Relaxed structures: Sr4HfCoO8

One point defect at a time was put into Sr4HfCoO8: O vacancy (next to 1 Co); Sr vacancy (site 1 of 2); Sr vacancy (site 2 of 2). The perfect cell has 28 atoms. Its lattice was held, and the atoms relaxed.

Sr4HfCoO8 (Cmmm), spin-polarized, relaxed in r2SCAN:
{"group": "Cmmm", "cell": {"a": 5.522, "b": 12.631, "c": 5.5}, "sites": [["Co", "2a", 0, 0, 0], ["Hf", "2c", 0, 0.5, 0.5], ["O", "4i", 0, 0.153, 0], ["O", "4j", 0, 0.3351, 0.5], ["O", "8o", 0.2401, 0, 0.238], ["Sr", "4i", 0, 0.3532, 0], ["Sr", "4j", 0, 0.1434, 0.5]]}

Sr4HfCoO8 (Cmmm), spin-polarized, relaxed in PBEsol:
{"group": "Cmmm", "cell": {"a": 5.48, "b": 12.571, "c": 5.466}, "sites": [["Co", "2a", 0, 0, 0], ["Hf", "2c", 0, 0.5, 0.5], ["O", "4i", 0, 0.1543, 0], ["O", "4j", 0, 0.3344, 0.5], ["O", "8o", 0.2394, 0, 0.2375], ["Sr", "4i", 0, 0.3524, 0], ["Sr", "4j", 0, 0.1437, 0.5]]}

Sr4HfCoO8 (Cmmm), spin-polarized, relaxed in HSE06:
{"group": "Cmmm", "cell": {"a": 5.514, "b": 12.61, "c": 5.497}, "sites": [["Co", "2a", 0, 0, 0], ["Hf", "2c", 0, 0.5, 0.5], ["O", "4i", 0, 0.1523, 0], ["O", "4j", 0, 0.3351, 0.5], ["O", "8o", 0.2396, 0, 0.2374], ["Sr", "4i", 0, 0.3531, 0], ["Sr", "4j", 0, 0.1436, 0.5]]}

A neutral O vacancy (next to 1 Co) in Sr4HfCoO8 (Cmmm), 28-atom cell, spin-polarized, relaxed in r2SCAN:
27
Lattice="2.7612 -6.3157 0 5.5224 0 5.5005 -5.5224 0 5.5005" pbc="T T T"
O 1.453 -6.273 1.296
O 2.742 -2.083 2.644
Hf -0.002 -6.294 2.745
O 0.003 -4.231 2.69
Sr 0.003 -1.837 2.716
Sr 2.764 -4.497 2.936
O 1.327 -0.078 4.148
O 1.418 -6.306 4.151
O -1.447 -6.143 4.208
Sr 0.21 -4.48 5.5
Sr 5.309 -4.49 5.5
O 2.796 -4.159 5.5
O -0.128 -2.158 5.5
O 5.683 -2.127 5.5
Sr 2.737 -1.787 5.5
Sr -2.748 -1.71 5.5
Co -0.015 -0.157 5.5
Co 5.533 -0.129 5.5
O 1.418 -6.306 6.85
O -1.447 -6.143 6.793
O 1.327 -0.078 6.853
Sr 2.764 -4.497 8.065
Hf -0.002 -6.294 8.256
O 0.003 -4.231 8.311
Sr 0.003 -1.837 8.285
O 2.742 -2.083 8.357
O 1.453 -6.273 9.705

A neutral O vacancy (next to 1 Co) in Sr4HfCoO8 (Cmmm), 28-atom cell, spin-polarized, relaxed in PBEsol (doubtful):
27
Lattice="2.7401 -6.2856 0 5.4801 0 5.4659 -5.4801 0 5.4659" pbc="T T T"
O 1.438 -6.241 1.294
O 2.722 -2.092 2.643
Hf -0.002 -6.274 2.731
Hf 5.478 -6.274 2.735
O 0.005 -4.202 2.718
Sr 0.002 -1.814 2.741
Sr 2.738 -4.502 2.904
O -1.441 -6.141 4.18
O 1.317 -0.055 4.154
O -1.327 -0.003 4.163
Sr 5.302 -4.489 5.466
Sr 0.178 -4.424 5.466
O 2.751 -4.284 5.466
O 5.577 -2.125 5.466
O -0.038 -2.019 5.466
Sr 2.72 -1.801 5.466
Sr -2.734 -1.671 5.466
Co -0.005 -0.053 5.466
Co 5.485 -0.142 5.466
O -1.441 -6.141 6.751
O 1.317 -0.055 6.777
O -1.327 -0.003 6.769
Sr 2.738 -4.502 8.027
O 0.005 -4.202 8.214
Sr 0.002 -1.814 8.191
O 2.722 -2.092 8.289
O 1.438 -6.241 9.638

A neutral Sr vacancy (site 1 of 2) in Sr4HfCoO8 (Cmmm), 28-atom cell, spin-polarized, relaxed in r2SCAN:
27
Lattice="2.7612 -6.3157 0 5.5224 0 5.5005 -5.5224 0 5.5005" pbc="T T T"
O 1.27 -0.035 1.339
Sr 2.764 -4.48 2.725
O -0.008 -4.248 2.819
Sr 0.004 -1.824 2.762
Hf -2.758 -0.078 2.834
O 2.736 -2.082 2.988
O 1.505 -6.297 4.163
O 6.934 -6.272 4.177
O 4.111 -6.215 4.188
Co 2.793 -6.306 5.5
O -2.739 -4.575 5.5
Sr -0.027 -4.542 5.5
Sr 5.566 -4.483 5.5
O 2.73 -4.432 5.5
O 0.152 -1.784 5.5
Sr 2.763 -1.804 5.5
O 5.364 -1.846 5.5
Co 5.504 -0.039 5.5
O 1.505 -6.297 6.838
O 6.934 -6.272 6.824
O 4.111 -6.215 6.813
O 2.736 -2.082 8.013
O -0.008 -4.248 8.182
Sr 0.004 -1.824 8.239
Hf -2.758 -0.078 8.167
Sr 2.764 -4.48 8.276
O 1.27 -0.035 9.662

A neutral Sr vacancy (site 1 of 2) in Sr4HfCoO8 (Cmmm), 28-atom cell, spin-polarized, relaxed in PBEsol:
27
Lattice="2.7401 -6.2856 0 5.4801 0 5.4659 -5.4801 0 5.4659" pbc="T T T"
O 1.402 -6.237 1.314
O 1.254 -0.043 1.325
Sr 2.743 -4.453 2.711
O -0.01 -4.224 2.804
Sr 0.005 -1.824 2.764
Hf -2.736 -0.076 2.818
O 2.715 -2.078 2.964
O 1.499 -6.276 4.148
O 4.079 -6.181 4.164
O 6.882 -6.237 4.152
Co 2.777 -6.273 5.466
O -2.713 -4.526 5.466
Sr -0.024 -4.471 5.466
O 2.705 -4.372 5.466
Sr 5.521 -4.445 5.466
O 5.308 -1.867 5.466
O 0.175 -1.835 5.466
Sr 2.734 -1.817 5.466
Co 5.457 -0.04 5.466
O 1.499 -6.276 6.784
O 4.079 -6.181 6.768
O 2.715 -2.078 7.968
O -0.01 -4.224 8.128
Hf -2.736 -0.076 8.114
Sr 2.743 -4.453 8.22
Sr 0.005 -1.824 8.168
O 1.254 -0.043 9.607

A neutral Sr vacancy (site 1 of 2) in Sr4HfCoO8 (Cmmm), 28-atom cell, spin-polarized, relaxed in HSE06:
27
Lattice="2.757 -6.3048 0 5.514 0 5.4975 -5.514 0 5.4975" pbc="T T T"
O 1.265 -0.04 1.338
Sr 2.76 -4.466 2.725
O -0.008 -4.24 2.823
Sr 0.004 -1.827 2.753
Hf -2.755 -0.076 2.828
O 2.735 -2.077 2.996
O 1.504 -6.288 4.159
O 6.927 -6.256 4.181
O 4.102 -6.196 4.189
Co 2.787 -6.298 5.497
O -2.729 -4.589 5.497
Sr -0.026 -4.555 5.497
Sr 5.557 -4.48 5.497
O 2.722 -4.445 5.497
Sr 2.764 -1.8 5.497
O 5.352 -1.826 5.497
O 0.15 -1.742 5.497
Co 5.495 -0.042 5.497
O 1.504 -6.288 6.836
O 6.927 -6.256 6.814
O 4.102 -6.196 6.806
O 2.735 -2.077 7.999
O -0.008 -4.24 8.172
Sr 0.004 -1.827 8.242
Hf -2.755 -0.076 8.167
Sr 2.76 -4.466 8.269
O 1.265 -0.04 9.657

A neutral Sr vacancy (site 2 of 2) in Sr4HfCoO8 (Cmmm), 28-atom cell, spin-polarized, relaxed in r2SCAN:
27
Lattice="2.7612 -6.3157 0 5.5224 0 5.5005 -5.5224 0 5.5005" pbc="T T T"
Hf 0.082 -6.289 2.75
Hf 5.41 -6.204 2.75
O -0.208 -4.255 2.75
O 2.728 -1.934 2.75
Sr 0.029 -1.81 2.75
O 4.19 -0.035 4.187
O 4.097 -6.291 4.27
O -1.348 -0.013 4.267
O -2.754 -4.473 5.356
Sr 2.759 -1.864 5.434
Co 2.753 -6.28 5.532
Sr 0.01 -4.458 5.469
Sr 5.533 -4.458 5.532
O -0.002 -1.93 5.478
O 5.521 -1.93 5.523
O 2.769 -4.473 5.645
Sr -2.763 -1.864 5.567
O -1.425 -6.291 6.731
O 4.174 -0.013 6.734
O 1.321 -0.08 6.824
O -1.332 -0.035 6.813
Sr 2.773 -4.505 8.251
O 0.251 -4.201 8.251
O 2.837 -2.054 8.251
Sr -0.063 -1.818 8.251
O 1.321 -0.08 9.678
Co 2.753 -6.28 10.97

A neutral Sr vacancy (site 2 of 2) in Sr4HfCoO8 (Cmmm), 28-atom cell, spin-polarized, relaxed in PBEsol:
27
Lattice="2.7401 -6.2856 0 5.4801 0 5.4659 -5.4801 0 5.4659" pbc="T T T"
Hf 0.084 -6.254 2.733
Hf 5.37 -6.17 2.733
O -0.205 -4.224 2.733
O 2.7 -1.936 2.733
Sr 0.027 -1.808 2.733
O 4.058 -6.253 4.245
O -1.328 -0.003 4.241
O 4.157 -0.046 4.156
O -2.735 -4.416 5.295
Sr 0.011 -4.421 5.434
O -0.003 -1.945 5.439
Sr 2.739 -1.878 5.402
Co 2.734 -6.261 5.504
Sr 5.491 -4.421 5.497
Sr -2.741 -1.878 5.529
O 5.477 -1.945 5.493
O 2.745 -4.416 5.637
O -1.422 -6.253 6.687
O 4.152 -0.003 6.691
O 1.309 -0.087 6.785
O -1.323 -0.046 6.776
Sr 2.752 -4.475 8.199
O 0.247 -4.172 8.199
O 2.82 -2.047 8.199
Sr -0.058 -1.814 8.199
O 1.309 -0.087 9.613
Co 2.734 -6.261 10.893

A neutral Sr vacancy (site 2 of 2) in Sr4HfCoO8 (Cmmm), 28-atom cell, spin-polarized, relaxed in HSE06:
27
Lattice="2.757 -6.3048 0 5.514 0 5.4975 -5.514 0 5.4975" pbc="T T T"
Hf 0.08 -6.285 2.749
Hf 5.403 -6.195 2.749
O -0.214 -4.253 2.749
O 2.72 -1.922 2.749
Sr 0.037 -1.826 2.749
O 4.188 -0.038 4.194
O 4.095 -6.277 4.273
O -1.348 -0.011 4.269
O -2.75 -4.501 5.361
Sr 2.756 -1.843 5.415
Co 2.75 -6.26 5.525
Sr 0.012 -4.454 5.465
Sr 5.526 -4.454 5.53
O -0.002 -1.905 5.471
O 5.512 -1.905 5.524
O 2.764 -4.501 5.634
Sr -2.758 -1.843 5.58
O -1.419 -6.277 6.722
O 4.166 -0.011 6.726
O 1.315 -0.083 6.813
O -1.326 -0.038 6.801
Sr 2.767 -4.487 8.246
O 0.257 -4.191 8.246
O 2.839 -2.05 8.246
Sr -0.076 -1.823 8.246
O 1.315 -0.083 9.679
Co 2.75 -6.26 10.967
